Relaxed structures: Fm-3m Al(111) on Pnma LaGaO3(110)

8 cells of Al(111) on 1 of LaGaO3(110), with [10-1] along [001]; the film is strained by −2.1% and −2.3% in the plane and +1.9% along its normal. The learned potential PET-MAD placed the film on the substrate, for up to three pairs of terminations. DFT then relaxed up to 6 Å on each side of the interface, with the rest of the substrate held and the rest of the film rigid, and the same atoms of each slab alone.

The interface (Al48Ga18La18O54), relaxed in r2SCAN+rVV10:
138
Lattice="5.5103 0 0 0 9.5152 0 0 0 48" pbc="T T F"
O 5.102 1.419 6.94
La 2.829 1.563 7.04
O 1.742 3.719 7.067
O 1.872 9.005 7.154
Ga 0.242 0.059 8.004
Ga 2.757 4.683 8.188
O 4.142 5.788 8.615
O 3.316 3.125 9.133
La 0.157 3.271 9.072
La 2.728 7.884 9.052
O 3.957 0.415 9.15
O 1.26 1.199 9.173
O 0.288 8.027 9.169
O 1.483 5.425 9.368
Ga 5.452 6.349 10.121
Ga 2.823 1.587 10.27
O 4.006 7.24 11.086
O 5.127 4.717 11.22
La 5.478 9.436 11.242
O 1.574 2.729 11.324
O 2.393 0.014 11.386
O 4.303 2.026 11.441
La 2.724 4.856 11.489
O 1.244 6.99 11.583
Ga 0 3.183 12.453
Ga 2.755 7.941 12.453
O 4.277 8.883 13.289
La 2.784 1.526 13.475
O 1.233 4.294 13.529
O 3.137 6.325 13.534
O 0.382 1.625 13.615
O 3.988 3.656 13.62
La 0.028 6.424 13.674
O 1.522 8.583 13.86
Ga 0 0.01 14.696
Ga 2.755 4.767 14.696
O 3.988 0.952 15.531
La 5.482 3.11 15.717
O 1.522 5.878 15.771
O 5.129 7.91 15.776
O 2.374 3.209 15.857
O 4.277 5.24 15.862
La 2.727 8.009 15.916
O 1.233 0.652 16.102
Ga 2.755 1.594 16.938
Ga 0 6.352 16.938
O 4.277 2.536 17.773
La 2.784 4.695 17.959
O 1.233 7.463 18.013
O 3.137 9.494 18.018
O 0.382 4.794 18.099
O 3.988 6.825 18.105
La 0.028 0.078 18.158
O 1.522 2.236 18.344
Ga 0 3.178 19.18
Ga 2.755 7.936 19.18
O 3.988 4.12 20.016
La 5.482 6.279 20.202
O 5.129 1.563 20.26
O 2.374 6.378 20.342
O 4.277 8.409 20.347
O 1.522 9.047 20.255
La 2.727 1.662 20.401
O 1.233 3.821 20.586
Ga 2.753 4.767 21.405
Ga 5.493 9.508 21.425
O 4.208 5.706 22.344
O 3.13 3.134 22.485
O 0.335 7.947 22.525
La 2.751 7.854 22.493
O 3.956 0.45 22.591
O 1.214 1.098 22.563
La 0.043 3.249 22.614
O 1.48 5.373 22.738
Ga 2.771 1.595 23.636
Ga 0.053 6.357 23.691
O 4.089 7.316 24.591
O 4.375 2.03 24.746
O 5.234 4.701 24.659
La 5.5 9.337 24.732
O 1.642 2.838 24.818
La 2.808 4.995 24.784
O 1.453 7.067 24.795
O 2.368 0.07 24.935
Ga 5.448 3.217 25.803
Ga 2.855 7.863 26.04
La 2.831 1.661 26.719
O 3.924 3.869 26.829
O 4.256 9.165 26.838
O 0.457 1.964 27.102
Al 2.642 6.733 28.421
Al 4.093 4.322 28.579
Al 4.378 9.024 28.639
Al 0.258 1.964 28.923
Al 1.399 4.392 29.288
Al 5.428 6.665 29.255
Al 1.607 9.064 29.353
Al 3.08 1.926 29.671
Al 0.059 0.454 31.48
Al 2.891 5.21 31.501
Al 1.451 2.818 31.628
Al 0.1 5.214 31.597
Al 1.491 7.554 31.608
Al 4.23 7.582 31.585
Al 2.851 0.385 31.748
Al 4.278 2.868 31.73
Al 1.495 1.239 33.991
Al 4.25 1.239 33.991
Al 0.117 3.617 33.991
Al 2.872 3.617 33.991
Al 1.495 5.996 33.991
Al 4.25 5.996 33.991
Al 0.117 8.375 33.991
Al 2.872 8.375 33.991
Al 0.117 2.031 36.331
Al 2.872 2.031 36.331
Al 1.495 4.41 36.331
Al 4.25 4.41 36.331
Al 0.117 6.789 36.331
Al 2.872 6.789 36.331
Al 1.495 9.168 36.331
Al 4.25 9.168 36.331
Al 0.12 0.442 38.666
Al 2.876 0.442 38.666
Al 1.498 2.82 38.666
Al 4.253 2.82 38.666
Al 0.12 5.199 38.666
Al 2.876 5.199 38.666
Al 1.498 7.578 38.666
Al 4.253 7.578 38.666
Al 1.497 1.236 41.025
Al 4.252 1.236 41.025
Al 0.119 3.615 41.025
Al 2.874 3.615 41.025
Al 1.497 5.994 41.025
Al 4.252 5.994 41.025
Al 0.119 8.372 41.025
Al 2.874 8.372 41.025

The strained slab of Fm-3m Al(111) alone (Al48), relaxed in r2SCAN+rVV10:
48
Lattice="5.5103 0 0 0 9.5152 0 0 0 25.6" pbc="T T F"
Al 0.122 1.998 6.938
Al 2.878 1.998 6.942
Al 1.499 4.378 6.938
Al 4.256 4.377 6.938
Al 0.122 6.757 6.937
Al 2.877 6.757 6.94
Al 1.5 9.136 6.938
Al 4.255 9.135 6.937
Al 0.128 0.42 9.291
Al 2.883 0.42 9.292
Al 1.506 2.799 9.292
Al 4.261 2.799 9.291
Al 0.128 5.178 9.291
Al 2.883 5.178 9.29
Al 1.505 7.556 9.29
Al 4.261 7.556 9.291
Al 1.504 1.215 11.629
Al 4.259 1.215 11.629
Al 0.126 3.594 11.629
Al 2.881 3.594 11.629
Al 1.504 5.972 11.629
Al 4.259 5.972 11.629
Al 0.126 8.351 11.629
Al 2.881 8.351 11.629
Al 0.126 2.008 13.969
Al 2.881 2.008 13.969
Al 1.504 4.387 13.969
Al 4.259 4.387 13.969
Al 0.126 6.765 13.969
Al 2.881 6.765 13.969
Al 1.504 9.144 13.969
Al 4.259 9.144 13.969
Al 0.129 0.418 16.304
Al 2.884 0.418 16.304
Al 1.507 2.796 16.304
Al 4.262 2.796 16.304
Al 0.129 5.175 16.304
Al 2.884 5.175 16.304
Al 1.507 7.554 16.304
Al 4.262 7.554 16.304
Al 1.506 1.212 18.663
Al 4.261 1.212 18.663
Al 0.128 3.591 18.663
Al 2.883 3.591 18.663
Al 1.506 5.97 18.663
Al 4.261 5.97 18.663
Al 0.128 8.348 18.663
Al 2.883 8.348 18.663

The interface (Al48Ga18La18O54), relaxed in r2SCAN+rVV10:
138
Lattice="5.5103 0 0 0 9.5152 0 0 0 48" pbc="T T F"
O 2.406 6.041 6.915
La 0.14 6.249 7.047
O 4.608 8.413 6.99
O 4.757 4.139 7.178
Ga 3.097 4.709 7.97
Ga 5.481 9.45 8.168
O 1.237 1.104 8.81
La 2.917 7.907 8.996
O 4.123 5.893 9.068
La 0.02 3.222 9.217
O 3.028 3.272 9.185
O 0.554 7.936 9.185
O 4.084 0.525 9.268
O 1.294 5.295 9.275
Ga 2.732 1.595 10.12
Ga 0.038 6.351 10.313
O 4.102 7.419 11.126
O 2.372 0.034 11.337
La 5.49 0.003 11.343
O 1.475 2.617 11.287
O 4.228 2.115 11.404
O 5.122 4.748 11.368
La 2.717 4.785 11.377
O 1.328 6.92 11.634
Ga 0 3.183 12.468
Ga 2.755 7.941 12.468
O 4.277 8.883 13.304
La 2.784 1.526 13.49
O 1.233 4.294 13.544
O 3.137 6.325 13.549
O 0.382 1.625 13.63
O 3.988 3.656 13.636
La 0.028 6.424 13.689
O 1.522 8.583 13.875
Ga 0 0.01 14.711
Ga 2.755 4.767 14.711
O 3.988 0.952 15.546
La 5.482 3.11 15.732
O 1.522 5.878 15.786
O 5.129 7.91 15.791
O 2.374 3.209 15.872
O 4.277 5.24 15.878
La 2.727 8.009 15.931
O 1.233 0.652 16.117
Ga 2.755 1.594 16.953
Ga 0 6.352 16.953
O 4.277 2.536 17.789
La 2.784 4.695 17.974
O 1.233 7.463 18.028
O 3.137 9.494 18.033
O 0.382 4.794 18.115
O 3.988 6.825 18.12
La 0.028 0.078 18.173
O 1.522 2.236 18.359
Ga 0 3.178 19.195
Ga 2.755 7.936 19.195
O 3.988 4.12 20.031
La 5.482 6.279 20.217
O 5.129 1.563 20.276
O 1.522 9.047 20.27
La 2.727 1.662 20.416
O 2.374 6.378 20.357
O 4.277 8.409 20.362
O 1.233 3.821 20.602
Ga 0.006 0.004 21.42
Ga 2.715 4.77 21.434
O 4.142 5.774 22.413
O 4.012 0.529 22.54
O 1.246 1.084 22.524
O 3.083 3.178 22.528
La 2.805 7.924 22.509
O 0.388 7.957 22.567
La 5.507 3.21 22.655
O 1.37 5.283 22.776
Ga 0.034 6.373 23.63
Ga 2.789 1.595 23.732
O 2.494 9.435 24.629
La 0.052 0.143 24.668
O 4.314 2.186 24.712
O 1.428 2.618 24.718
La 2.723 4.642 24.826
O 1.563 6.821 24.824
O 4.335 7.513 24.774
O 5.116 4.786 24.929
Ga 2.658 8.008 25.813
Ga 0.118 3.074 26.094
La 0.035 6.436 26.728
O 1.11 8.687 26.813
O 1.47 4.466 26.912
O 3.187 6.786 27.128
Al 5.352 2.045 28.501
Al 1.279 9.146 28.556
Al 1.575 4.342 28.715
Al 2.967 6.799 28.949
Al 2.623 1.966 29.282
Al 4.099 9.218 29.31
Al 4.316 4.387 29.39
Al 0.276 6.774 29.685
Al 0.092 0.532 31.51
Al 2.762 5.293 31.497
Al 2.811 0.536 31.627
Al 1.425 2.905 31.594
Al 4.198 2.874 31.635
Al 4.159 7.656 31.648
Al 1.474 7.706 31.75
Al 0.047 5.226 31.767
Al 1.447 1.316 34.008
Al 4.202 1.316 34.008
Al 0.069 3.695 34.008
Al 2.824 3.695 34.008
Al 1.447 6.074 34.008
Al 4.202 6.074 34.008
Al 0.069 8.453 34.008
Al 2.824 8.453 34.008
Al 0.069 2.109 36.349
Al 2.824 2.109 36.349
Al 1.447 4.488 36.349
Al 4.202 4.488 36.349
Al 0.069 6.867 36.349
Al 2.824 6.867 36.349
Al 1.447 9.245 36.349
Al 4.202 9.245 36.349
Al 0.072 0.519 38.684
Al 2.828 0.519 38.684
Al 1.45 2.898 38.684
Al 4.205 2.898 38.684
Al 0.072 5.277 38.684
Al 2.828 5.277 38.684
Al 1.45 7.655 38.684
Al 4.205 7.655 38.684
Al 1.449 1.313 41.042
Al 4.204 1.313 41.042
Al 0.071 3.692 41.042
Al 2.826 3.692 41.042
Al 1.449 6.071 41.042
Al 4.204 6.071 41.042
Al 0.071 8.45 41.042
Al 2.826 8.45 41.042

The interface (Al48Ga18La18O54), relaxed in r2SCAN+rVV10:
138
Lattice="5.5103 0 0 0 9.5152 0 0 0 48" pbc="T T F"
O 5.397 8.693 6.805
La 0.134 6.468 7.172
O 2.514 6.509 7.379
O 0.97 4.206 7.51
Ga 0.012 0.022 8.345
Ga 2.568 4.84 8.335
O 4.361 5.676 9.048
O 1.175 1.106 9.266
O 3.152 3.285 9.321
La 2.814 7.848 9.343
O 4.014 0.464 9.363
La 0.051 3.336 9.426
O 0.387 7.913 9.372
O 1.58 5.501 9.828
Ga 2.762 1.634 10.308
Ga 0.005 6.353 10.543
O 3.995 7.277 11.329
La 5.508 0.012 11.536
O 1.499 2.657 11.522
O 2.408 0.038 11.577
O 4.237 2.099 11.63
O 5.149 4.754 11.604
La 2.75 4.775 11.74
O 1.208 7.063 11.917
Ga 0 3.183 12.71
Ga 2.755 7.941 12.71
O 4.277 8.883 13.546
La 2.784 1.526 13.732
O 1.233 4.294 13.786
O 3.137 6.325 13.791
O 0.382 1.625 13.872
O 3.988 3.656 13.877
La 0.028 6.424 13.931
O 1.522 8.583 14.117
Ga 0 0.01 14.953
Ga 2.755 4.767 14.953
O 3.988 0.952 15.788
La 5.482 3.11 15.974
O 1.522 5.878 16.028
O 5.129 7.91 16.033
O 2.374 3.209 16.114
O 4.277 5.24 16.12
La 2.727 8.009 16.173
O 1.233 0.652 16.359
Ga 2.755 1.594 17.195
Ga 0 6.352 17.195
O 4.277 2.536 18.031
La 2.784 4.695 18.216
O 1.233 7.463 18.27
O 3.137 9.494 18.275
La 0.028 0.078 18.416
O 0.382 4.794 18.357
O 3.988 6.825 18.362
O 1.522 2.236 18.601
Ga 0 3.178 19.437
Ga 2.755 7.936 19.437
O 3.988 4.12 20.273
O 5.129 1.563 20.518
La 5.482 6.279 20.459
O 1.522 9.047 20.512
O 2.374 6.378 20.599
O 4.277 8.409 20.604
La 2.727 1.662 20.658
O 1.233 3.821 20.843
Ga 0.01 0.008 21.661
Ga 2.751 4.747 21.671
O 4.26 5.689 22.537
La 2.79 7.886 22.711
O 1.266 1.076 22.765
O 3.116 3.147 22.771
O 0.397 7.934 22.758
O 4.025 0.486 22.856
La 0.024 3.217 22.933
O 1.518 5.356 23.098
Ga 0.041 6.353 23.824
Ga 2.801 1.597 24.021
O 4.158 7.332 24.762
La 0.022 0.047 24.874
O 4.363 2.185 24.998
O 1.48 2.669 24.951
O 2.405 9.495 25.024
La 2.746 4.714 25.122
O 5.155 4.804 25.119
O 1.4 7.078 25.176
Ga 2.938 8.039 26.053
Ga 0.198 2.937 26.369
La 0.031 6.389 26.903
O 4.491 8.804 26.984
O 1.423 4.372 27.14
O 3.029 6.536 27.223
Al 4.359 9.076 28.76
Al 0.16 1.924 28.85
Al 1.597 4.261 28.93
Al 2.923 6.681 29.042
Al 2.955 1.896 29.387
Al 1.602 9.052 29.389
Al 4.337 4.282 29.502
Al 0.189 6.699 29.807
Al 5.448 0.465 31.526
Al 1.283 2.839 31.532
Al 2.669 5.23 31.565
Al 2.722 0.481 31.733
Al 4.072 7.628 31.725
Al 4.066 2.82 31.761
Al 5.457 5.17 31.883
Al 1.391 7.647 31.855
Al 1.345 1.261 34.089
Al 4.101 1.261 34.089
Al 2.723 3.64 34.089
Al 5.478 3.64 34.089
Al 1.345 6.018 34.089
Al 4.101 6.018 34.089
Al 2.723 8.397 34.089
Al 5.478 8.397 34.089
Al 2.723 2.054 36.429
Al 5.478 2.054 36.429
Al 1.345 4.433 36.429
Al 4.101 4.433 36.429
Al 2.723 6.811 36.429
Al 5.478 6.811 36.429
Al 1.345 9.19 36.429
Al 4.101 9.19 36.429
Al 2.726 0.464 38.764
Al 5.481 0.464 38.764
Al 1.349 2.842 38.764
Al 4.104 2.842 38.764
Al 2.726 5.221 38.764
Al 5.481 5.221 38.764
Al 1.349 7.6 38.764
Al 4.104 7.6 38.764
Al 1.347 1.258 41.123
Al 4.103 1.258 41.123
Al 2.725 3.637 41.123
Al 5.48 3.637 41.123
Al 1.347 6.016 41.123
Al 4.103 6.016 41.123
Al 2.725 8.394 41.123
Al 5.48 8.394 41.123
